Relaxed structures: P63mc CuI(10-10) on P2/c ZnWO4(111)

3 cells of CuI(10-10) on 2 of ZnWO4(111), with [0001] along [10-1]; the film is strained by +4.8% and −2.6% in the plane and −1.3% along its normal. The learned potential PET-MAD placed the film on the substrate, for up to three pairs of terminations. DFT then relaxed up to 6 Å on each side of the interface, with the rest of the substrate held and the rest of the film rigid, and the same atoms of each slab alone.

The interface (30 Cu, 30 I, 112 O, 28 W and 28 Zn atoms), relaxed in r2SCAN+rVV10:
228
Lattice="6.7971 0 0 0.3482 13.2198 0 0 0 51.2" pbc="T T F"
O 1.477 5.177 6.751
O 5.05 11.787 6.751
O 1.612 1.672 7.616
O 5.185 8.282 7.616
O 6.174 3.363 7.693
O 2.949 9.973 7.693
O 4.915 1.088 8.118
O 1.69 7.698 8.118
W 6.748 1.79 8.281
O 3.626 6.224 8.277
W 3.524 8.4 8.281
O 0.401 12.834 8.277
W 1.76 5.603 8.363
W 5.333 12.213 8.363
Zn 5.168 5.016 8.451
Zn 1.943 11.626 8.451
Zn 3.259 2.14 8.636
Zn 6.832 8.749 8.636
O 6.781 5.888 9.024
O 3.556 12.497 9.024
O 2.137 3.988 9.133
O 5.709 10.598 9.133
O 4.613 3.623 9.779
O 1.388 10.233 9.779
O 0.216 1.984 10.02
O 3.789 8.594 10.02
O 2.879 1.577 10.495
O 6.451 8.187 10.495
O 1.833 6.398 10.629
O 5.406 13.008 10.629
Zn 1.628 3.274 11.046
Zn 5.201 9.884 11.046
O 4.971 6.003 11.121
W 6.864 6.542 11.122
O 1.747 12.613 11.121
W 3.64 13.152 11.122
O 6.828 4.478 11.389
O 3.604 11.088 11.389
Zn 6.658 0.627 11.546
W 4.974 3.938 11.507
Zn 3.434 7.237 11.546
W 1.749 10.548 11.507
O 3.156 4.148 12.015
O 6.728 10.758 12.015
O 5.282 2.303 12.154
O 2.057 8.913 12.154
O 1.135 1.973 12.651
O 4.707 8.583 12.651
O 3.483 0.231 12.87
O 0.258 6.841 12.87
O 2.921 6.532 13.393
O 6.493 13.142 13.393
O 5.027 4.66 13.51
O 1.802 11.27 13.51
Zn 4.814 1.545 14.001
W 3.202 4.873 14.014
Zn 1.589 8.155 14.001
W 6.774 11.483 14.014
O 1.377 4.329 14.071
O 4.949 10.938 14.071
O 3.24 2.772 14.347
O 6.813 9.382 14.347
W 1.415 2.227 14.404
Zn 6.6 5.555 14.417
W 4.988 8.837 14.404
Zn 3.376 12.165 14.417
O 6.387 2.44 14.908
O 3.163 9.05 14.908
O 1.696 0.569 15.025
O 5.269 7.178 15.025
O 4.359 0.259 15.548
O 1.135 6.869 15.548
O 3.483 5.127 15.767
O 7.055 11.737 15.767
O 6.145 4.818 16.29
O 2.921 11.428 16.29
O 1.454 2.947 16.406
O 5.027 9.557 16.406
W 6.426 3.16 16.911
Zn 4.814 6.441 16.897
W 3.202 9.77 16.911
Zn 1.589 13.051 16.897
O 4.601 2.615 16.967
O 1.377 9.225 16.967
O 6.465 1.058 17.244
O 3.24 7.668 17.244
W 4.64 0.513 17.3
Zn 3.028 3.841 17.314
W 1.415 7.123 17.3
Zn 6.6 10.451 17.314
O 2.815 0.726 17.805
O 6.387 7.336 17.805
O 1.696 5.465 17.922
O 5.269 12.075 17.922
O 4.359 5.155 18.445
O 1.135 11.765 18.445
O 6.707 3.413 18.664
O 3.483 10.023 18.664
O 2.573 3.104 19.186
O 6.145 9.714 19.186
O 4.679 1.233 19.303
O 1.454 7.843 19.303
W 2.854 1.446 19.808
Zn 1.241 4.728 19.794
W 6.426 8.056 19.808
Zn 4.814 11.338 19.794
O 1.028 0.901 19.864
O 4.601 7.511 19.864
O 6.465 5.954 20.141
O 3.24 12.564 20.141
Zn 6.252 2.127 20.211
W 4.64 5.409 20.197
Zn 3.028 8.737 20.211
W 1.415 12.019 20.197
O 2.815 5.622 20.702
O 6.387 12.232 20.702
O 4.921 3.751 20.819
O 1.696 10.361 20.819
O 0.786 3.442 21.341
O 4.359 10.052 21.341
O 3.142 1.693 21.558
O 6.7 8.298 21.56
O 5.794 1.367 22.107
O 2.586 7.995 22.069
O 4.683 6.131 22.201
O 1.453 12.734 22.204
Zn 4.456 3.035 22.691
W 2.865 6.351 22.712
Zn 1.201 9.628 22.655
W 6.442 12.939 22.742
O 1.029 5.812 22.778
O 4.596 12.4 22.808
Zn 2.674 0.412 23.109
W 1.031 3.732 23.082
O 2.892 4.265 23.06
W 4.589 10.322 23.089
O 6.448 10.849 23.062
Zn 6.211 6.983 23.166
O 6.037 3.932 23.585
O 2.784 10.497 23.582
O 1.365 2.07 23.679
O 4.945 8.683 23.743
O 0.845 8.238 24.183
O 3.991 1.776 24.256
O 3.191 6.629 24.455
O 6.751 13.177 24.489
O 2.48 12.926 24.959
O 1.129 4.408 25.109
O 5.729 6.291 25.095
O 4.621 11.013 25.16
Zn 0.937 1.431 25.507
W 6.117 4.616 25.729
Zn 4.584 8.077 25.65
O 0.979 10.618 25.748
W 2.805 11.282 25.656
O 6.14 2.543 25.917
Zn 2.68 5.288 25.867
W 1.107 8.528 25.908
W 4.256 1.948 26.009
O 4.228 4.083 25.967
Zn 6.156 11.818 26.038
O 2.942 9.188 26.063
O 4.756 0.332 26.486
O 2.505 2.046 26.629
O 6.254 8.712 26.556
O 1.656 6.954 26.66
O 6.566 4.912 27.342
O 2.9 11.717 27.321
Cu 2.397 6.76 28.494
Cu 2.413 2.498 28.604
I 5.635 11.332 28.817
I 4.937 6.987 28.887
I 5.02 2.484 29.057
Cu 2.989 11.249 29.223
I 1.678 4.657 29.856
Cu 5.861 4.799 29.92
I 1.846 9.064 29.893
I 1.692 0.357 29.975
Cu 6.028 9.057 29.987
Cu 5.913 0.279 30.067
Cu 2.563 4.695 32.313
Cu 2.474 0.296 32.434
I 5.152 4.728 32.443
Cu 2.683 9.099 32.376
I 5.268 9.133 32.449
I 5.049 0.301 32.49
I 1.711 2.516 33.524
I 1.827 6.922 33.524
I 1.943 11.329 33.524
Cu 5.925 2.495 33.556
Cu 6.041 6.901 33.556
Cu 6.157 11.308 33.556
Cu 2.53 2.498 35.989
I 5.111 2.512 36.022
Cu 2.646 6.905 35.989
I 5.227 6.918 36.022
Cu 2.762 11.312 35.989
I 5.343 11.325 36.022
I 1.653 0.312 37.126
I 1.769 4.719 37.126
I 1.885 9.126 37.126
Cu 5.867 0.291 37.158
Cu 5.983 4.698 37.158
Cu 6.099 9.105 37.158
Cu 2.472 0.295 39.591
I 5.053 0.309 39.624
Cu 2.588 4.702 39.591
I 5.169 4.715 39.624
Cu 2.704 9.108 39.591
I 5.285 9.122 39.624
I 1.664 2.515 40.666
I 1.78 6.922 40.666
I 1.896 11.328 40.666
Cu 5.881 2.585 40.974
Cu 5.997 6.992 40.974
Cu 6.113 11.399 40.974
Cu 2.182 2.336 43.199
Cu 6.302 4.048 43.189
Cu 2.298 6.743 43.199
Cu 6.418 8.454 43.189
Cu 2.414 11.15 43.199
Cu 6.534 12.861 43.189
I 4.873 1.972 43.257
I 4.989 6.378 43.257
I 5.105 10.785 43.257
I 1.536 0.148 44.409
I 1.653 4.555 44.409
I 1.769 8.962 44.409

The strained slab of P63mc CuI(10-10) alone (30 Cu and 30 I atoms), relaxed in r2SCAN+rVV10:
60
Lattice="6.7971 0 0 0.3482 13.2198 0 0 0 28.8" pbc="T T F"
I 5.141 6.792 6.522
I 5.233 11.136 6.632
I 4.927 2.317 6.662
I 1.785 12.982 7.745
Cu 5.597 0.095 7.824
I 1.437 4.215 7.769
Cu 5.396 4.587 7.805
Cu 3.089 6.116 7.799
I 1.719 8.527 7.757
Cu 5.875 8.924 7.809
Cu 3.07 10.657 7.844
Cu 2.728 1.935 7.851
Cu 2.419 0.386 10.037
Cu 2.531 4.777 10.025
Cu 2.661 9.201 10.049
I 5 0.291 10.344
I 5.248 9.101 10.328
I 5.102 4.704 10.368
I 1.706 2.498 11.393
Cu 5.921 2.477 11.425
I 1.822 6.905 11.393
Cu 6.037 6.884 11.425
I 1.938 11.312 11.393
Cu 6.153 11.291 11.425
Cu 2.526 2.481 13.858
I 5.107 2.494 13.89
Cu 2.642 6.888 13.858
I 5.223 6.901 13.89
Cu 2.758 11.294 13.858
I 5.339 11.308 13.89
I 1.648 0.295 14.995
Cu 5.862 0.274 15.027
I 1.764 4.702 14.995
Cu 5.979 4.681 15.027
I 1.88 9.108 14.995
Cu 6.095 9.087 15.027
Cu 2.468 0.278 17.46
I 5.049 0.291 17.492
Cu 2.584 4.684 17.46
I 5.165 4.698 17.492
Cu 2.7 9.091 17.46
I 5.281 9.104 17.492
I 1.659 2.498 18.535
I 1.776 6.904 18.535
I 1.892 11.311 18.535
Cu 5.876 2.568 18.843
Cu 5.992 6.974 18.843
Cu 6.108 11.381 18.843
I 4.869 1.954 21.126
Cu 2.177 2.319 21.068
Cu 6.298 4.03 21.058
I 4.985 6.361 21.126
Cu 2.294 6.726 21.068
Cu 6.414 8.437 21.058
I 5.101 10.767 21.126
Cu 2.41 11.132 21.068
Cu 6.53 12.843 21.058
I 1.532 0.131 22.278
I 1.648 4.538 22.278
I 1.764 8.944 22.278
